Relaxed point defects in NiCa2La2O8 (P21/c)

Each is one defect in a periodic cell, named by the atoms that it adds and removes. Nearby atoms may have rearranged, and its site needn't be the most stable one. Unless it was free, the lattice is the bulk crystal's, which may come from another functional.

O in place of one Ca atom (Ca15La16Ni8O65, charge -3, atomic moments summing to 1 μB), loosely relaxed in r2SCAN:
104
Lattice="-3.8319 6.2121 8.5196 3.8319 6.2121 -8.5196 -12.628 0 0.0088" pbc="T T T"
O 2.034 6.034 -7.765
O -4.082 6.012 -7.709
Ca 0.04 6.878 -7.1
O -8.26 5.234 -7.038
O -1.739 5.264 -7.036
La -3.237 6.838 -5.612
O -5.54 5.339 -5.523
La -9.379 6.765 -5.547
O 1.492 4.769 -5.219
O -4.323 4.711 -5.037
O -0.929 6.854 -4.556
O -1.636 5.619 -4.059
O -7.456 6.982 -4.127
O -8.092 5.687 -3.728
O 0.208 3.234 -3.498
O -6.091 3.297 -3.53
O -6.112 9.499 -3.492
O 0.201 9.497 -3.489
O -10.369 7.718 -3.293
O -4.018 7.707 -3.343
La -5.719 5.72 -3.054
La 0.619 5.677 -3.005
Ca -8.189 2.517 -2.909
Ca -1.857 8.681 -2.904
O -10.073 4.05 -2.769
Ca -8.226 8.766 -2.786
O -3.686 10.302 -2.758
Ca -1.821 2.578 -2.701
O -3.696 3.975 -2.665
O -10.029 10.314 -2.727
O -7.003 7.194 -1.474
O -0.726 7.167 -1.543
Ca -8.863 5.564 -1.417
Ca -2.539 5.597 -1.419
La -5.102 2.574 -1.256
La -5.055 8.795 -1.311
La -11.358 2.536 -1.205
La -11.398 8.801 -1.246
O -0.599 4.318 -1.124
O -6.666 4.622 -0.97
O -6.698 10.762 -0.964
O -0.444 10.751 -0.993
O -10.93 6.37 -0.825
O -4.606 6.398 -0.819
O -8.927 2.684 -0.546
O -9.106 8.708 -0.294
O -2.84 8.679 -0.286
O -2.939 2.443 -0.141
Ni -6.302 6.244 -0.011
Ni -0.004 6.203 -0.039
Ni -6.287 12.403 -0.021
O -9.725 3.797 0.09
O -3.547 9.91 0.236
O -9.74 9.978 0.21
O -3.589 3.717 0.333
O -8.007 6.084 0.79
O -1.711 6.085 0.775
O -12.454 1.674 0.885
O -5.937 1.656 0.924
O -5.914 7.895 0.955
O -12.041 8.117 1.086
La -1.274 3.643 1.226
La -7.576 3.667 1.232
La -7.524 9.837 1.24
La -1.3 9.859 1.245
Ca -10.103 6.82 1.399
Ca -3.78 6.873 1.384
O -11.907 5.238 1.462
O -5.609 5.284 1.481
Ca -10.85 9.845 2.573
O -8.884 2.284 2.748
O -8.875 8.422 2.732
O -2.634 8.375 2.732
O -2.612 2.174 2.764
Ca -10.768 3.645 2.817
Ca -4.431 3.798 2.838
La -13.258 6.768 2.944
Ca -4.464 9.957 2.875
La -6.949 6.728 3
O -8.623 4.804 3.29
O -2.284 4.777 3.288
O -6.509 3.013 3.447
O -12.84 2.978 3.482
O -12.865 9.196 3.482
O -6.464 9.075 3.563
O -4.639 6.75 3.832
O -10.985 6.846 3.888
Ni -8.219 3.17 4.237
Ni -1.937 9.322 4.246
Ni -1.92 3.128 4.258
O -11.664 5.58 4.343
Ni -8.177 9.243 4.322
O -5.355 5.539 4.379
O -7.868 7.622 5.237
O -14.145 7.671 5.191
La -9.529 5.687 5.509
La -3.176 5.698 5.499
O -10.878 7.137 6.984
O -4.622 7.128 6.959
Ca -6.397 5.569 7.103
Ca -12.804 5.697 7.379
O -14.887 6.391 7.662
O -8.43 6.383 7.687
Ni -3.92 6.216 8.493

O in place of one La atom (Ca16La15Ni8O65, charge -1), loosely relaxed in r2SCAN:
104
Lattice="-3.8319 6.2121 8.5196 3.8319 6.2121 -8.5196 -12.628 0 0.0088" pbc="T T T"
Ni -2.467 6.203 -8.474
O 2.113 6.073 -7.818
O -4.197 6.052 -7.689
Ca -6.265 7.031 -7.147
O -1.773 5.262 -6.969
O -8.039 5.377 -6.952
Ca 0.182 6.821 -6.946
O -8.824 5.899 -5.778
La -3.145 6.73 -5.516
O 1.346 4.656 -5.26
O -4.793 4.713 -5.193
O -7.979 5.794 -4.662
O -7.023 6.897 -4.702
O -0.936 6.866 -4.495
Ni -4.414 9.319 -4.246
O -1.583 5.605 -3.974
O 0.197 3.228 -3.465
O -6.158 3.302 -3.465
O -6.138 9.463 -3.457
O 0.149 9.533 -3.405
O -4.053 7.652 -3.315
O -10.453 7.754 -3.243
La 0.774 5.76 -3.127
Ca -8.265 8.466 -3.102
La -5.598 5.653 -2.967
Ca -8.196 2.385 -2.881
Ca -1.879 2.443 -2.834
O -3.72 4.046 -2.756
O -9.963 4.075 -2.813
Ca -1.874 8.612 -2.84
O -3.718 10.228 -2.725
O -10.015 10.267 -2.698
O -7.084 7.064 -1.569
O -0.679 7.13 -1.517
Ca -2.454 5.492 -1.387
La -11.365 2.635 -1.298
Ca -8.896 5.448 -1.269
La -5.102 8.781 -1.272
La -5.05 2.537 -1.217
La -11.408 8.802 -1.228
O -0.318 4.56 -0.981
O -6.673 4.547 -0.938
O -6.683 10.769 -0.896
O -0.349 10.811 -0.879
O -10.894 6.362 -0.792
O -4.61 6.366 -0.824
O -2.769 2.5 -0.366
O -9.059 2.535 -0.3
O -2.817 8.696 -0.237
O -9.241 8.687 -0.063
Ni -0.018 0.095 -0.014
Ni -12.605 6.18 -0.01
Ni -6.321 6.196 -0.013
O -3.437 3.753 0.138
O -9.778 3.738 0.264
O -3.553 9.911 0.275
O -9.884 9.96 0.417
O -12.189 1.766 0.791
O -8.011 6.033 0.814
O -1.678 5.997 0.777
O -5.947 7.855 0.934
O -5.918 1.637 0.988
O -12.239 7.857 0.983
La -1.241 3.457 1.335
La -7.533 3.625 1.305
Ca -3.736 6.848 1.338
La -7.578 9.851 1.291
La -1.321 9.945 1.334
Ca -10.111 6.832 1.411
O -11.895 5.251 1.5
O -5.59 5.292 1.5
O -8.916 2.212 2.749
O -2.775 2.314 2.786
O -8.926 8.333 2.784
O -2.642 8.317 2.75
Ca -10.723 9.791 2.814
Ca -10.814 3.766 2.896
Ca -4.47 3.833 2.943
Ca -4.499 9.876 2.862
La -13.304 6.695 2.96
La -6.981 6.728 3.016
O -8.618 4.763 3.342
O -2.36 4.842 3.352
O -12.85 9.16 3.438
O -6.534 2.953 3.5
O -12.898 3.1 3.493
O -6.56 9.14 3.498
O -11.022 6.863 4.011
O -4.797 6.87 4.107
Ni -1.948 9.291 4.228
Ni -1.968 3.146 4.286
Ni -8.254 9.301 4.282
O -11.716 5.623 4.523
O -5.473 5.617 4.604
O -14.146 7.663 5.204
O -7.879 7.66 5.242
La -9.496 5.673 5.557
La -3.147 5.694 5.55
O -10.853 7.129 7.045
O -4.527 7.15 7.014
Ca -6.374 5.544 7.129
Ca -12.683 5.511 7.158
O -14.731 6.394 7.747
O -8.433 6.359 7.771

O in place of one La atom (Ca16La15Ni8O65, charge -3), loosely relaxed in r2SCAN:
104
Lattice="-3.8319 6.2121 8.5196 3.8319 6.2121 -8.5196 -12.628 0 0.0088" pbc="T T T"
Ni -2.464 6.229 -8.485
O 2.166 6.082 -7.811
O -4.167 6.051 -7.698
Ca 0.099 6.864 -7.27
Ca -6.26 6.88 -7.146
O -8.092 5.298 -7.047
O -1.73 5.325 -6.944
Ca -9.207 6.751 -5.492
La -3.134 6.793 -5.477
O 1.594 4.639 -5.265
O 1.162 6.965 -5.336
O -4.668 4.718 -5.142
O -6.906 6.616 -4.801
Ni -4.333 3.092 -4.2
O -7.757 5.569 -4.121
O -1.194 6.982 -4.134
Ni -10.705 9.33 -4.138
O -1.731 5.638 -3.768
O 0.263 3.3 -3.514
O -6.049 3.26 -3.424
O 0.187 9.533 -3.368
O -5.998 9.559 -3.393
O -4.023 7.736 -3.291
La 0.718 5.815 -3.146
O -10.366 7.761 -3.142
La -5.601 5.722 -2.98
Ca -1.785 2.522 -2.869
Ca -8.157 2.479 -2.845
O -9.95 4.104 -2.823
O -3.649 4.022 -2.67
Ca -1.866 8.722 -2.726
O -3.636 10.318 -2.742
O -10.058 10.357 -2.72
Ca -8.794 5.785 -1.496
O -6.897 7.141 -1.456
Ca -2.451 5.577 -1.407
O -0.635 7.155 -1.444
La -11.302 2.651 -1.287
La -5.121 8.811 -1.276
La -5.051 2.614 -1.237
La -11.26 8.799 -1.212
O -0.36 10.829 -0.975
O -0.354 4.532 -0.948
O -6.649 4.6 -0.941
O -6.632 10.801 -0.862
O -10.882 6.341 -0.765
O -4.535 6.365 -0.77
O -8.999 2.553 -0.397
O -2.831 2.447 -0.163
O -2.812 8.718 -0.243
Ni -12.593 0.045 -0.008
O -9.645 3.845 0.025
Ni -12.579 6.175 0.026
Ni -6.251 6.218 0.021
O -9.221 8.631 0.104
O -3.523 9.922 0.321
O -3.535 3.655 0.409
O -9.849 9.941 0.496
O -1.668 6.005 0.797
O -7.976 6.099 0.792
O -12.181 1.696 0.937
O -5.94 1.672 0.959
O -12.211 7.796 0.998
O -5.868 7.881 0.989
La -1.203 3.583 1.298
La -7.583 3.688 1.267
La -7.546 9.852 1.328
La -1.203 9.907 1.255
Ca -3.724 6.846 1.367
Ca -10.078 6.778 1.487
O -11.887 5.189 1.56
O -5.571 5.278 1.551
O -2.57 8.318 2.74
O -8.931 2.235 2.753
O -8.884 8.365 2.845
Ca -4.368 9.9 2.781
O -2.794 2.189 2.948
Ca -10.716 10.075 2.897
Ca -4.494 3.852 2.97
La -13.265 6.724 3.001
La -6.941 6.754 3.007
Ca -10.895 3.625 3.188
O -2.315 4.738 3.303
O -8.604 4.815 3.319
O -12.962 2.876 3.421
O -12.771 9.135 3.445
O -6.502 2.993 3.469
O -6.457 9.162 3.498
O -11.04 6.829 4.046
O -4.702 6.865 4.021
Ni -14.487 9.308 4.235
Ni -8.191 3.173 4.277
O -11.718 5.588 4.573
O -5.399 5.638 4.559
O -14.095 7.676 5.228
O -7.753 7.655 5.274
La -9.446 5.72 5.544
La -3.115 5.719 5.555
Ca -6.302 5.662 7.043
O -10.838 7.137 7.033
O -4.49 7.232 6.996
Ca -12.606 5.466 7.09
O -14.681 6.405 7.723
O -8.431 6.386 7.704

O in place of one La atom (Ca16La15Ni8O65, charge -2, atomic moments summing to 0.9 μB), loosely relaxed in r2SCAN:
104
Lattice="-3.8319 6.2121 8.5196 3.8319 6.2121 -8.5196 -12.628 0 0.0088" pbc="T T T"
O -4.169 6.049 -7.725
O 2.163 6.109 -7.749
Ca 0.07 6.88 -7.348
Ca -6.27 6.853 -7.129
O -8.105 5.301 -7.017
O -1.726 5.335 -6.97
Ca -9.263 6.733 -5.454
La -3.155 6.797 -5.544
O 0.95 7.012 -5.311
O -4.671 4.747 -5.167
O 1.607 4.673 -5.22
O -6.959 6.631 -4.787
Ni -4.325 3.12 -4.212
O -1.104 6.904 -4.194
O -7.78 5.569 -4.099
Ni -10.708 9.328 -4.13
O -1.649 5.626 -3.857
O 0.262 3.3 -3.49
O -6.044 3.287 -3.431
O -5.967 9.54 -3.403
O 0.183 9.529 -3.362
O -3.972 7.711 -3.301
O -10.402 7.728 -3.168
La -5.599 5.749 -2.993
La 0.775 5.738 -3.023
Ca -1.788 2.504 -2.856
Ca -8.161 2.483 -2.838
O -9.948 4.09 -2.788
O -3.611 10.303 -2.751
O -3.628 4.064 -2.697
Ca -1.854 8.715 -2.724
O -10.067 10.342 -2.724
Ca -8.763 5.802 -1.482
O -0.645 7.135 -1.456
O -6.884 7.159 -1.453
Ca -2.464 5.564 -1.371
La -11.295 2.617 -1.262
La -5.047 2.624 -1.263
La -5.107 8.829 -1.274
La -11.272 8.786 -1.205
O -0.344 4.529 -0.945
O -6.639 4.615 -0.941
O -6.637 10.802 -0.887
O -0.37 10.821 -0.943
O -4.527 6.384 -0.765
O -10.883 6.34 -0.75
O -8.999 2.54 -0.384
O -2.816 2.46 -0.196
O -2.79 8.737 -0.247
Ni -12.601 0.044 0.021
Ni -6.301 0.017 0.001
O -9.654 3.828 0.042
Ni -12.587 6.173 0.038
Ni -6.241 6.236 0.022
O -9.237 8.625 0.104
O -3.488 9.957 0.3
O -3.514 3.669 0.379
O -9.864 9.939 0.485
O -1.674 6.009 0.808
O -7.968 6.114 0.799
O -12.178 1.691 0.95
O -5.946 1.677 0.92
O -12.23 7.794 1.002
O -5.862 7.899 0.993
La -1.191 3.598 1.276
La -7.58 3.697 1.26
La -7.546 9.853 1.307
La -1.195 9.915 1.283
Ca -3.725 6.881 1.376
Ca -10.084 6.775 1.502
O -11.91 5.189 1.567
O -5.567 5.297 1.551
O -2.574 8.349 2.749
O -8.913 2.209 2.754
O -8.874 8.383 2.839
Ca -4.364 9.935 2.793
Ca -10.721 10.073 2.904
O -2.828 2.167 2.957
Ca -4.508 3.916 2.98
La -13.281 6.716 3.018
La -6.936 6.774 3.007
Ca -10.897 3.59 3.193
O -2.306 4.722 3.313
O -8.575 4.797 3.316
O -12.994 2.855 3.401
O -6.469 2.961 3.464
O -12.776 9.129 3.463
O -6.449 9.183 3.493
O -11.037 6.814 4.024
O -4.691 6.852 4.027
Ni -8.162 3.154 4.272
Ni -14.488 9.316 4.253
O -11.709 5.571 4.551
O -5.406 5.637 4.568
O -14.105 7.667 5.237
O -7.762 7.685 5.259
La -9.438 5.708 5.52
La -3.122 5.718 5.57
O -10.838 7.132 7.003
O -4.497 7.214 7.015
Ca -12.608 5.471 7.073
Ca -6.297 5.621 7.068
O -14.695 6.385 7.735
O -8.434 6.384 7.664

O in place of one Ni atom (Ca16La16Ni7O65, charge -2), loosely relaxed in r2SCAN:
104
Lattice="-3.8319 6.2121 8.5196 3.8319 6.2121 -8.5196 -12.628 0 0.0088" pbc="T T T"
O 2 6.161 -7.907
O -4.197 5.991 -7.752
Ca -6.409 6.66 -7.305
Ca -0.026 6.883 -7.053
O -1.793 5.253 -7.022
O -8.084 5.184 -6.726
La -9.331 6.718 -5.554
La -3.178 6.727 -5.529
O 1.536 4.83 -5.329
O -4.791 4.723 -5.194
O -0.906 6.808 -4.563
O -7.257 6.886 -4.297
Ni -10.692 9.284 -4.253
O -1.572 5.547 -4.074
O -7.97 5.672 -3.764
O 0.201 3.271 -3.525
O 0.242 9.403 -3.518
O -6.114 9.471 -3.518
O -6.107 3.261 -3.424
O -10.309 7.621 -3.33
O -4.025 7.66 -3.318
La 0.682 5.645 -3.05
La -5.641 5.685 -2.959
Ca -8.211 2.41 -2.871
Ca -1.867 2.557 -2.893
Ca -8.162 8.644 -2.881
O -10.014 4.04 -2.798
Ca -1.822 8.71 -2.783
O -3.742 10.223 -2.78
O -3.693 4.056 -2.746
O -9.999 10.194 -2.717
O -0.718 7.055 -1.536
Ca -2.522 5.516 -1.365
Ca -8.806 5.56 -1.419
O -6.984 7.195 -1.438
La -11.399 8.705 -1.297
La -5.055 8.796 -1.256
La -11.267 2.563 -1.188
La -5.066 2.563 -1.25
O -0.694 10.287 -1.204
O -0.379 4.499 -0.965
O -6.666 10.736 -0.96
O -6.615 4.621 -0.904
O -10.911 6.328 -0.804
O -4.569 6.395 -0.787
O -8.896 2.648 -0.476
O -2.87 2.544 -0.211
O -2.89 8.637 -0.167
O -9.171 8.658 -0.167
O -0.848 0.865 0.012
O -9.593 3.873 0.047
Ni -12.614 6.161 -0.002
Ni -6.264 6.25 0.042
Ni -6.313 12.388 -0.013
O -3.572 3.759 0.324
O -3.474 9.948 0.279
O -9.924 9.849 0.386
O -1.688 5.991 0.785
O -7.962 6.094 0.834
O -5.96 1.618 0.941
O -12.253 7.813 0.933
O -5.871 7.9 1.003
O -11.727 2.179 1.2
La -1.119 9.891 1.163
La -1.171 3.585 1.28
La -7.511 3.652 1.266
La -7.592 9.817 1.275
Ca -10.074 6.843 1.379
Ca -3.726 6.884 1.364
O -11.883 5.287 1.526
O -5.551 5.318 1.562
O -8.875 2.13 2.706
O -2.582 2.15 2.725
Ca -10.743 3.589 2.716
O -2.602 8.395 2.69
O -8.919 8.32 2.804
Ca -4.41 9.955 2.78
Ca -4.398 3.776 2.891
Ca -10.758 9.87 2.913
La -13.329 6.715 3
La -6.923 6.739 3.033
O -8.599 4.74 3.277
O -2.283 4.752 3.36
O -6.492 2.939 3.478
O -12.829 2.951 3.514
O -12.839 9.111 3.462
O -6.526 9.161 3.466
O -11.096 6.87 4.083
Ni -8.226 3.082 4.232
Ni -1.921 9.318 4.202
O -4.762 6.856 4.258
Ni -8.231 9.304 4.28
O -5.461 5.576 4.636
O -11.818 5.671 4.645
O -14.23 7.715 5.15
O -7.838 7.676 5.236
La -9.499 5.667 5.475
La -3.195 5.58 5.723
Ca -12.603 5.53 7.039
O -10.817 7.117 6.996
Ca -6.427 5.407 7.054
O -4.828 7.145 7.064
O -14.55 6.473 7.513
O -8.439 6.348 7.725

O in place of one Ni atom (Ca16La16Ni7O65, charge -4), loosely relaxed in r2SCAN:
104
Lattice="-3.8319 6.2121 8.5196 3.8319 6.2121 -8.5196 -12.628 0 0.0088" pbc="T T T"
O -4.201 5.995 -7.727
O 1.861 5.946 -7.474
Ca -6.412 6.62 -7.28
O -1.802 5.268 -6.986
Ca -0.022 6.929 -6.999
O -8.039 5.139 -6.714
La -9.386 6.712 -5.659
La -3.165 6.744 -5.491
O -4.785 4.762 -5.189
O 1.588 4.724 -5.133
O -0.857 6.767 -4.566
O -7.258 6.88 -4.341
Ni -4.407 3.124 -4.219
Ni -10.673 9.296 -4.23
Ni -4.366 9.316 -4.239
O -1.55 5.532 -4.049
O -7.996 5.695 -3.779
O 0.232 3.252 -3.473
O 0.263 9.437 -3.497
O -6.093 9.475 -3.48
O -6.118 3.29 -3.416
O -10.322 7.621 -3.296
O -3.982 7.678 -3.264
La -5.682 5.707 -2.969
La 0.717 5.655 -3.001
Ca -8.177 8.607 -2.91
Ca -8.207 2.431 -2.819
Ca -1.862 2.755 -2.749
O -9.988 4.01 -2.709
O -3.738 4.127 -2.708
Ca -1.799 8.827 -2.741
O -9.982 10.195 -2.697
O -3.702 10.293 -2.715
O -0.708 7.111 -1.514
O -7.028 7.212 -1.451
O -0.691 1.259 -1.391
Ca -8.834 5.569 -1.39
Ca -2.535 5.649 -1.371
La -11.402 8.768 -1.263
La -5.072 8.785 -1.253
La -11.288 2.499 -1.155
La -5.066 2.587 -1.232
O -0.697 10.297 -1.161
O -0.421 4.541 -0.971
Ca -2.6 11.621 -1.033
O -6.683 4.611 -0.933
O -6.651 10.756 -0.928
O -10.916 6.347 -0.767
O -4.619 6.387 -0.799
O -8.927 2.628 -0.373
O -2.861 2.52 -0.196
O -9.164 8.647 -0.118
O -2.9 8.591 -0.149
Ni -12.622 6.186 0.019
Ni -6.312 6.24 0.024
Ni -6.329 12.41 0.018
O -9.621 3.861 0.138
O -3.569 3.732 0.355
O -9.912 9.836 0.445
O -3.579 9.817 0.393
O -1.7 6.01 0.801
O -7.987 6.097 0.861
O -6.001 1.647 0.963
O -12.236 7.81 0.977
O -5.92 7.877 0.992
O -11.83 2.093 1.208
La -1.174 3.594 1.28
La -7.517 3.673 1.313
La -7.587 9.832 1.3
La -1.144 9.935 1.263
Ca -10.076 6.851 1.426
Ca -3.751 6.89 1.379
O -11.892 5.273 1.531
O -5.604 5.274 1.458
Ca -10.755 3.563 2.724
O -2.569 8.404 2.737
O -8.866 2.136 2.767
O -2.575 2.178 2.756
Ca -4.349 3.759 2.832
O -8.892 8.346 2.821
Ca -10.756 9.85 2.927
Ca -4.375 9.963 2.85
La -13.334 6.712 3.043
La -6.852 6.747 3.076
O -8.577 4.747 3.321
O -2.204 4.721 3.365
O -6.469 2.938 3.514
O -12.817 2.95 3.521
O -12.808 9.098 3.53
O -6.498 9.165 3.525
O -4.43 6.612 3.637
O -5.188 5.414 4.089
O -11.053 6.86 4.069
Ni -14.519 9.294 4.29
O -11.738 5.63 4.606
O -14.17 7.645 5.206
O -7.917 7.742 5.236
La -9.445 5.685 5.509
La -3.302 5.684 5.727
O -5.39 6.826 6.121
Ca -12.604 5.532 7.01
O -10.825 7.135 7.014
O -14.509 6.424 7.569
O -8.47 6.393 7.768

O in place of one Ni atom (Ca16La16Ni7O65, charge -3, atomic moments summing to 0.9 μB), loosely relaxed in r2SCAN:
104
Lattice="-3.8319 6.2121 8.5196 3.8319 6.2121 -8.5196 -12.628 0 0.0088" pbc="T T T"
O -4.198 5.995 -7.727
O 1.892 5.971 -7.539
Ca -6.411 6.627 -7.281
O -1.798 5.267 -6.989
Ca -0.008 6.915 -7.018
O -8.044 5.144 -6.724
La -9.384 6.72 -5.654
La -3.161 6.738 -5.496
O 1.573 4.737 -5.169
O -4.791 4.755 -5.192
O -0.858 6.768 -4.56
O -7.262 6.885 -4.349
Ni -4.41 3.124 -4.216
Ni -10.678 9.293 -4.238
Ni -4.373 9.311 -4.238
O -1.542 5.526 -4.049
O -8.005 5.706 -3.782
O 0.229 3.233 -3.463
O 0.265 9.428 -3.494
O -6.097 9.465 -3.477
O -6.123 3.288 -3.419
O -10.331 7.623 -3.312
O -3.987 7.673 -3.262
La 0.716 5.65 -3.013
La -5.684 5.706 -2.97
Ca -8.183 8.597 -2.906
Ca -8.206 2.412 -2.833
Ca -1.885 2.806 -2.763
Ca -1.8 8.811 -2.75
O -9.99 4.012 -2.729
O -3.747 4.137 -2.707
O -9.989 10.197 -2.7
O -3.707 10.287 -2.719
O -0.7 7.107 -1.52
Ca -8.821 5.561 -1.392
Ca -2.539 5.67 -1.36
O -7.015 7.207 -1.439
O -0.753 1.264 -1.272
La -11.393 8.739 -1.26
La -11.24 2.53 -1.162
La -5.087 2.581 -1.229
La -5.072 8.788 -1.242
O -0.682 10.311 -1.182
Ca -2.613 11.602 -1.093
O -0.425 4.531 -0.977
O -6.665 4.618 -0.915
O -6.647 10.75 -0.927
O -10.916 6.332 -0.778
O -4.615 6.394 -0.778
O -8.911 2.625 -0.383
O -2.877 2.539 -0.196
O -9.153 8.643 -0.135
O -2.897 8.597 -0.144
Ni -12.623 6.177 0.013
Ni -6.303 6.244 0.043
Ni -6.323 12.407 0.018
O -9.611 3.855 0.129
O -3.585 3.747 0.357
O -9.898 9.84 0.413
O -3.558 9.842 0.374
O -1.699 6.014 0.805
O -7.986 6.096 0.868
O -5.99 1.642 0.963
O -12.235 7.809 0.966
O -5.913 7.884 1.013
O -11.843 2.096 1.174
La -1.141 9.925 1.241
La -1.185 3.601 1.277
La -7.513 3.66 1.313
La -7.58 9.838 1.298
Ca -10.085 6.84 1.423
Ca -3.753 6.891 1.412
O -11.901 5.265 1.526
O -5.596 5.295 1.503
Ca -10.762 3.553 2.725
O -2.577 8.389 2.74
O -8.868 2.13 2.762
O -2.576 2.176 2.75
Ca -4.352 3.752 2.839
O -8.895 8.345 2.82
Ca -4.376 9.97 2.827
Ca -10.755 9.859 2.918
La -13.321 6.711 3.033
La -6.906 6.764 3.059
O -8.586 4.742 3.318
O -2.229 4.741 3.375
O -12.827 2.95 3.509
O -6.472 2.941 3.514
O -12.82 9.095 3.509
O -6.502 9.173 3.526
O -4.508 6.623 3.786
O -11.051 6.852 4.058
O -5.24 5.421 4.178
Ni -14.526 9.287 4.275
O -11.743 5.626 4.597
O -14.179 7.654 5.198
O -7.896 7.74 5.246
La -9.464 5.673 5.516
La -3.207 5.605 5.737
O -5.266 6.88 6.171
Ca -12.593 5.521 7.029
O -10.826 7.127 7.014
O -14.493 6.443 7.539
O -8.462 6.385 7.76
